Relaxed structures from a DFT study of Sn(NMe2)4 adsorbed on a free sheet of graphene

They can include metastable forms and reference structures, such as a clean host or a free molecule. Learned potentials proposed many of the starting structures, and made any amorphous part.

A slab (C58H24N4Sn), relaxed in r2SCAN+rVV10 with the first atom held:
87
Lattice="12.2736 0 0 -6.1368 10.6293 0 0 0 24" pbc="T T F"
C 0 0 5.001
C 2.455 -0.001 5.012
C 4.91 -0.001 5.018
C 7.365 -0.001 4.998
C 9.82 0 5.002
C 0 1.417 5.008
C 2.455 1.417 5.016
C 4.911 1.417 5.021
C 7.366 1.417 5.007
C 9.821 1.417 5.013
C -1.226 2.125 5.016
C 1.227 2.125 5.015
C 3.683 2.125 5.025
C 6.138 2.125 5.019
C 8.593 2.125 5.014
C -1.227 3.542 5.02
C 1.228 3.542 5.026
C 3.683 3.542 5.031
C 6.138 3.542 5.025
C 8.593 3.542 5.017
C -2.454 4.25 5.018
C 0 4.25 5.024
C 2.455 4.251 5.032
C 4.91 4.251 5.031
C 7.366 4.251 5.02
C -2.454 5.667 5.018
C 0.001 5.668 5.022
C 2.456 5.668 5.03
C 4.91 5.668 5.03
C 7.365 5.668 5.02
C -3.681 6.377 5.019
C -1.226 6.377 5.018
C 1.228 6.377 5.025
C 3.683 6.377 5.028
C 6.138 6.377 5.023
C -3.681 7.794 5.018
C -1.226 7.794 5.019
C 1.228 7.794 5.017
C 3.683 7.794 5.017
C 6.137 7.794 5.016
C -4.909 8.503 5.014
C -2.454 8.503 5.019
C 0.001 8.503 5.016
C 2.456 8.503 5.01
C 4.91 8.504 5.01
C -4.909 9.92 5.007
C -2.454 9.92 5.018
C 0.001 9.92 5.011
C 2.456 9.92 4.996
C 4.91 9.921 5.002
H 8.57 0.122 7.52
H 1.231 0.456 7.572
H 8.508 4.849 7.623
H -1.386 5.296 7.617
H 5.781 9.258 7.711
H 7.131 1.067 7.94
H 0.761 2.076 8.087
C 7.855 0.324 8.319
N 11.565 0.591 8.349
C 0.681 1.016 8.338
H -0.261 4.128 8.315
H 7.893 3.361 8.353
N 9.987 3.556 8.354
C 8.659 4.136 8.445
C -1.252 4.571 8.43
H 1.158 10.026 8.505
H 4.263 9.486 8.596
C 5.311 9.786 8.551
H 1.2 0.852 9.297
Sn 10.273 1.8 9.349
H 8.477 4.686 9.384
H -1.257 5.14 9.374
N 8.545 0.751 9.516
H 5.805 9.431 9.472
H 6.925 1.87 10.352
C 7.645 1.073 10.603
H 7.06 0.187 10.885
N -1.204 2.258 11.16
H -2.19 4.103 11.28
H 12.029 0.404 11.353
H 8.207 1.39 11.484
C -1.735 3.357 11.935
C -0.637 1.209 11.979
H -0.934 3.856 12.498
H 0.198 1.597 12.578
H 10.911 0.766 12.681
H 9.776 3.043 12.667

A slab (C58H24N4Sn), relaxed in r2SCAN+rVV10 with the first atom held:
87
Lattice="12.2736 0 0 -6.1368 10.6293 0 0 0 24" pbc="T T F"
C 0 0 5.001
C 2.454 0 5.016
C 4.91 0 5.015
C 7.365 0 4.993
C 9.82 -0.001 5
C 0 1.417 4.992
C 2.455 1.417 5.012
C 4.91 1.417 5.015
C 7.365 1.417 5.005
C 9.82 1.416 5.006
C -1.227 2.125 5.004
C 1.227 2.126 5
C 3.682 2.126 5.018
C 6.137 2.126 5.012
C 8.593 2.125 5.011
C -1.227 3.542 5.016
C 1.228 3.543 5.014
C 3.683 3.543 5.019
C 6.137 3.543 5.013
C 8.592 3.543 5.016
C -2.454 4.251 5.021
C 0 4.252 5.021
C 2.455 4.252 5.021
C 4.91 4.252 5.015
C 7.365 4.252 5.011
C -2.454 5.669 5.024
C 0.001 5.669 5.029
C 2.456 5.669 5.025
C 4.91 5.669 5.008
C 7.364 5.669 5.002
C -3.682 6.378 5.013
C -1.227 6.378 5.028
C 1.228 6.378 5.027
C 3.683 6.378 5.018
C 6.137 6.378 4.993
C -3.682 7.795 5.014
C -1.227 7.795 5.025
C 1.229 7.795 5.018
C 3.684 7.796 5.011
C 6.137 7.795 4.992
C -4.91 8.504 5.004
C -2.454 8.504 5.022
C 0.001 8.504 5.017
C 2.456 8.504 5.006
C 4.911 8.504 5.002
C -4.91 9.921 5.009
C -2.454 9.921 5.02
C 0.001 9.921 5.006
C 2.456 9.92 4.991
C 4.91 9.92 5.005
H 1.385 9.46 7.537
H 0.674 1.123 7.638
H 7.211 7.041 7.562
H -0.11 2.703 7.7
H 8.57 0.232 7.798
H 5.463 7.159 7.773
H -3.67 8.975 7.932
H 2.212 7.219 8.086
C 6.422 7.431 8.218
C 2.105 9.913 8.23
C 0.08 1.783 8.271
N 6.548 8.877 8.315
N 3.233 9.019 8.416
N 11.093 1.154 8.618
C -4.381 9.247 8.725
H 10.046 2.945 8.92
C 2.802 7.711 8.873
H -4.297 10.323 8.887
H 0.686 2.067 9.149
H 3.654 7.069 9.102
H 6.522 6.916 9.188
Sn 4.948 9.813 9.153
H 1.556 10.124 9.165
C 10.287 2.021 9.463
H -4.05 8.737 9.644
H 9.342 1.54 9.726
H 2.169 7.754 9.774
H 10.791 2.313 10.399
H 2.801 9.457 11.227
N 4.899 9.461 11.175
H -5.3 9.654 11.433
C 3.649 9.705 11.868
C 6.045 9.846 11.974
H 9.667 0.121 12.199
H -0.101 0.281 12.267
H 3.582 9.073 12.765
H 6.078 9.259 12.901

A slab (C58H24N4Sn), relaxed in r2SCAN+rVV10 with the first atom held:
87
Lattice="12.2736 0 0 -6.1368 10.6293 0 0 0 24" pbc="T T F"
C 0 0 5.001
C 2.454 0 5.009
C 4.909 0 5.04
C 7.364 0 5.042
C 9.819 0 5.025
C 0 1.417 5.003
C 2.454 1.417 5.014
C 4.909 1.417 5.041
C 7.364 1.417 5.04
C 9.819 1.417 5.021
C -1.228 2.125 5.018
C 1.227 2.126 5.006
C 3.682 2.126 5.035
C 6.136 2.126 5.047
C 8.592 2.126 5.033
C -1.228 3.542 5.032
C 1.227 3.543 5.025
C 3.682 3.543 5.045
C 8.591 3.543 5.043
C -2.455 4.252 5.044
C 0 4.251 5.035
C 2.454 4.252 5.042
C -2.455 5.669 5.05
C 0 5.669 5.049
C 7.364 5.669 5.049
C -3.682 6.378 5.045
C 6.136 6.378 5.047
C -3.682 7.795 5.032
C -1.228 7.795 5.049
C 3.682 7.795 5.046
C 6.137 7.795 5.03
C -4.91 8.504 5.013
C -2.455 8.504 5.037
C 2.454 8.503 5.044
C 4.909 8.504 5.033
C -4.91 9.921 4.998
C -2.455 9.921 5.028
C 0 9.921 5.046
C 2.455 9.921 5.036
C 4.91 9.921 5.019
C 6.136 3.543 5.051
C 4.909 4.252 5.053
C 7.364 4.252 5.051
C 2.454 5.669 5.052
C 4.909 5.669 5.053
C -1.228 6.378 5.051
C 1.227 6.377 5.053
C 3.682 6.378 5.053
C 1.227 7.795 5.052
C 0 8.504 5.05
H -0.041 2.457 7.63
H 6.512 9.295 7.64
H 8.918 1.266 7.68
H 3.165 9.475 7.683
H -4.02 9.565 7.835
H 1.704 2.592 7.923
C 0.708 2.869 8.31
H 0.638 3.965 8.262
H 7.547 7.994 8.251
C -4.905 9.079 8.282
H 10.038 2.331 8.543
N 10.543 0.286 8.573
C 9.553 1.353 8.571
H 4.501 8.809 8.637
C 3.759 9.61 8.596
H 8.883 1.329 9.447
H 3.073 9.481 9.45
N -5.165 9.512 9.639
N 0.475 2.409 9.664
Sn -0.21 0.511 9.926
H -3.114 9.845 10.133
H 2.513 2.625 10.271
C -4.016 9.333 10.506
C 1.49 2.891 10.584
H -3.77 8.266 10.592
H 1.446 3.986 10.651
H -4.229 9.709 11.508
H 1.326 2.486 11.584
N 11.673 0.446 11.916
H -1.093 2.485 12.006
H 5.72 8.986 12.008
C 10.972 1.553 12.534
C 5.224 9.803 12.536
H 9.879 1.41 12.55
H 4.143 9.59 12.552
H 11.296 1.677 13.577
H 5.571 9.792 13.578

A slab (C58H24N4Sn), relaxed in r2SCAN+rVV10 with the first atom held:
87
Lattice="12.2736 0 0 -6.1368 10.6293 0 0 0 24" pbc="T T F"
C 0 0 5.001
C 2.454 0 5.023
C 4.909 0 5.035
C 7.364 0 5.027
C 9.819 0 5.005
C 0 1.417 4.999
C 2.454 1.417 5.018
C 4.909 1.417 5.033
C 7.364 1.417 5.021
C 9.819 1.417 5
C -1.227 2.126 4.997
C 1.227 2.125 5.008
C 3.682 2.125 5.029
C 6.137 2.126 5.03
C 8.592 2.126 5.005
C -1.227 3.543 4.996
C 1.226 3.542 5.015
C 3.682 3.542 5.034
C 6.137 3.543 5.03
C 8.592 3.543 5
C -2.455 4.251 4.995
C -0.001 4.251 5.009
C 2.454 4.251 5.03
C 4.909 4.251 5.037
C 7.364 4.251 5.019
C -2.455 5.668 5.013
C 0 5.668 5.021
C 2.454 5.668 5.035
C 4.909 5.668 5.038
C 7.364 5.669 5.026
C -3.682 6.377 5.023
C -1.228 6.377 5.023
C 1.227 6.377 5.032
C 3.682 6.377 5.038
C 6.137 6.377 5.034
C -3.682 7.794 5.029
C -1.227 7.794 5.033
C 1.227 7.794 5.035
C 3.682 7.794 5.032
C 6.137 7.794 5.028
C -4.91 8.503 5.026
C -2.455 8.503 5.032
C 0 8.503 5.036
C 2.455 8.503 5.031
C 4.909 8.503 5.022
C -4.91 9.92 5.016
C -2.455 9.92 5.032
C 0 9.92 5.035
C 2.455 9.92 5.021
C 4.909 9.92 5.004
H 11.653 0.502 7.608
H 2.198 2.587 7.646
H 10.041 3.679 7.626
H 1.079 4.753 7.657
H 8.521 2.821 7.939
H 3.966 10.34 7.951
H 8.624 4.57 8.2
H 5.485 9.459 8.186
C 9.183 3.628 8.298
C 5.011 10.446 8.291
H 1.491 1.227 8.532
C 1.636 2.31 8.546
N 0.354 3.001 8.555
C 0.544 4.445 8.564
H -0.419 4.96 8.578
H 2.273 2.558 9.412
H 1.135 4.802 9.424
N 11.254 0.291 9.656
N 9.623 3.436 9.666
Sn -0.984 2.303 9.942
H 7.843 2.427 10.285
H 3.299 10.005 10.305
C 8.511 3.254 10.579
H 7.9 4.166 10.614
H 4.78 9.086 10.619
C 4.361 10.101 10.584
H 8.871 3.053 11.59
H 4.408 10.517 11.592
N -0.584 2.505 11.92
H 0.534 0.729 11.998
H -1.414 4.432 12.011
C 0.459 1.689 12.511
H 1.449 2.171 12.475
C -0.664 3.822 12.519
H 0.295 4.366 12.484
H 0.234 1.491 13.568
H -0.952 3.743 13.576
